Relaxed structures: Pm-3m TbZn(110) on P6/mmm BaAg5(11-21)

6 cells of TbZn(110) on 2 of BaAg5(11-21), with [1-10] along [1-100]; the film is strained by +1.4% and +0.6% in the plane and −0.7% along its normal. The learned potential PET-MAD placed the film on the substrate, for up to three pairs of terminations. DFT then relaxed up to 6 Å on each side of the interface, with the rest of the substrate held and the rest of the film rigid, and the same atoms of each slab alone.

The strained slab of Pm-3m TbZn(110) alone (30 Tb and 30 Zn atoms), relaxed in r2SCAN+rVV10:
60
Lattice="6.8911 7.369 0 -7.8801 7.369 0 0 0 23.04" pbc="T T F"
Tb 1.192 2.351 6.641
Tb -1.436 4.806 6.641
Tb 4.637 6.036 6.641
Tb -4.061 7.265 6.641
Tb 2.011 8.493 6.641
Tb -0.617 10.947 6.641
Zn -1.844 1.736 6.654
Zn -4.473 4.194 6.654
Zn 1.6 5.422 6.654
Zn -7.097 6.649 6.654
Zn -1.025 7.876 6.654
Zn -3.653 10.334 6.654
Zn -0.122 3.579 9.011
Zn -2.748 6.035 9.01
Zn 3.324 7.264 9.011
Zn -5.375 8.492 9.011
Zn 0.697 9.72 9.01
Zn -1.93 12.176 9.011
Tb -0.531 0.507 9.064
Tb -3.158 2.964 9.066
Tb 2.914 4.192 9.065
Tb -5.784 5.42 9.065
Tb 0.288 6.648 9.064
Tb -2.339 9.105 9.065
Zn -1.847 1.735 11.525
Tb 1.189 2.349 11.525
Zn -4.473 4.192 11.525
Tb -1.437 4.806 11.525
Zn 1.599 5.42 11.525
Tb 4.635 6.034 11.525
Zn -7.1 6.648 11.525
Tb -4.064 7.262 11.525
Zn -1.028 7.876 11.525
Tb 2.008 8.49 11.525
Zn -3.655 10.332 11.525
Tb -0.618 10.947 11.525
Tb -0.533 0.505 14.004
Tb -3.16 2.961 14.004
Tb 2.912 4.189 14.004
Tb -5.787 5.417 14.004
Tb 0.286 6.646 14.004
Tb -2.341 9.102 14.004
Zn -0.12 3.58 14.052
Zn -2.747 6.036 14.052
Zn 3.325 7.264 14.052
Zn -5.374 8.492 14.052
Zn 0.699 9.72 14.052
Zn -1.928 12.177 14.052
Zn -1.848 1.735 16.427
Zn -4.475 4.191 16.427
Zn 1.597 5.419 16.427
Zn -7.101 6.647 16.427
Zn -1.029 7.876 16.427
Zn -3.656 10.332 16.427
Tb 1.189 2.35 16.479
Tb -1.438 4.806 16.479
Tb 4.634 6.034 16.479
Tb -4.065 7.262 16.479
Tb 2.008 8.491 16.479
Tb -0.619 10.947 16.479

The interface (50 Ag, 10 Ba, 30 Tb and 30 Zn atoms), relaxed in r2SCAN+rVV10:
120
Lattice="6.8911 7.369 0 -7.8801 7.369 0 0 0 36" pbc="T T F"
Ag 0.404 6.526 6.554
Ag -0.091 13.895 6.554
Ba 2.898 4.193 7.148
Ba 2.404 11.562 7.148
Ag 0.523 1.746 7.438
Ag -2.204 6.731 7.435
Ag 5.182 6.731 7.435
Ag 0.028 9.115 7.438
Ag -0.795 4.251 7.488
Ag -4.792 7.875 7.487
Ag 2.594 7.875 7.487
Ag -1.29 11.62 7.488
Ag -2.527 9.267 8.591
Ag 4.859 9.267 8.591
Ag 0.277 3.178 9.875
Ag -2.326 4.393 9.857
Ag -3.646 6.88 9.877
Ba 0.038 6.87 9.871
Ag 3.739 6.88 9.877
Ag -5.033 9.398 9.854
Ag 2.353 9.398 9.854
Ag -0.217 10.547 9.875
Ag -2.82 11.762 9.857
Ba -0.456 14.239 9.871
Ag 2.535 4.533 11.067
Ag 2.041 11.902 11.067
Ba -2.297 2.148 12.299
Ag 1.396 2.148 12.299
Ag 0 4.604 12.299
Ag -2.544 5.833 12.299
Ag 4.841 5.833 12.299
Ag -5.089 7.061 12.299
Ag 2.297 7.061 12.299
Ba -2.791 9.517 12.299
Ag 0.901 9.517 12.299
Ag -0.494 11.973 12.299
Ag -0.272 7.171 13.454
Ag -0.793 14.541 13.463
Ba 2.262 4.697 14.726
Ag -1.388 4.769 14.706
Ag -2.882 7.211 14.691
Ag -5.371 8.472 14.742
Ag -0.535 9.729 14.68
Ag -2.009 12.078 14.701
Ag 4.486 7.213 14.783
Ag 2.027 8.509 14.792
Ba 1.84 12.057 14.778
Ag 0 2.324 14.874
Ag -2.548 2.438 15.935
Ag -3.149 9.73 16.042
Ba -0.539 7.333 16.845
Ba -0.853 14.341 16.791
Ag 4.327 5.068 17.111
Ag -2.619 4.839 17.213
Ag -4.28 7.214 17.152
Ag -0.92 10.82 17.204
Ag 1.764 9.863 17.349
Ag 0.055 3.979 17.38
Ag -5.604 9.705 17.361
Ag 3.49 7.681 17.492
Tb -1.609 2.42 19.305
Tb 1.997 5.961 19.409
Tb -3.349 10.767 19.45
Tb -4.387 4.8 19.462
Zn 5.036 6.608 19.54
Zn -3.339 7.749 19.48
Zn -0.492 11.967 19.467
Zn -1.219 5.465 19.567
Zn 1.369 3.045 19.678
Tb -6.469 7.506 19.729
Tb -0.496 8.905 19.715
Zn 2.417 8.978 19.721
Zn -2.698 3.738 21.837
Zn -0.143 1.369 21.907
Zn 3.395 4.951 21.892
Zn 0.842 7.396 21.921
Tb 0.29 4.349 22.049
Tb -2.297 6.797 21.997
Tb -1.476 12.937 21.977
Zn -5.265 6.174 22.065
Tb 3.802 7.987 22.053
Tb -4.928 9.26 22.064
Zn -1.943 9.933 22.062
Tb 1.157 10.488 22.096
Tb -1.422 2.478 24.478
Zn 1.614 3.092 24.478
Tb -4.049 4.934 24.478
Zn -1.013 5.548 24.478
Tb 2.023 6.162 24.478
Zn 5.059 6.776 24.478
Tb -6.676 7.39 24.478
Zn -3.639 8.005 24.478
Tb -0.603 8.619 24.478
Zn 2.433 9.233 24.478
Tb -3.23 11.075 24.478
Zn -0.194 11.689 24.478
Zn -0.105 1.252 27.004
Zn -2.732 3.708 27.004
Tb 0.301 4.318 26.956
Zn 3.34 4.936 27.004
Zn -5.359 6.164 27.004
Tb -2.326 6.774 26.956
Zn 0.714 7.392 27.004
Tb 3.746 8.002 26.956
Tb -4.953 9.23 26.956
Zn -1.913 9.849 27.004
Tb 1.12 10.458 26.956
Tb -1.507 12.915 26.956
Tb -1.423 2.478 29.432
Zn 1.612 3.091 29.38
Tb -4.05 4.934 29.432
Zn -1.014 5.548 29.38
Tb 2.023 6.163 29.432
Zn 5.058 6.776 29.38
Tb -6.676 7.391 29.432
Zn -3.641 8.004 29.38
Tb -0.604 8.619 29.432
Zn 2.431 9.232 29.38
Tb -3.231 11.075 29.432
Zn -0.195 11.689 29.38
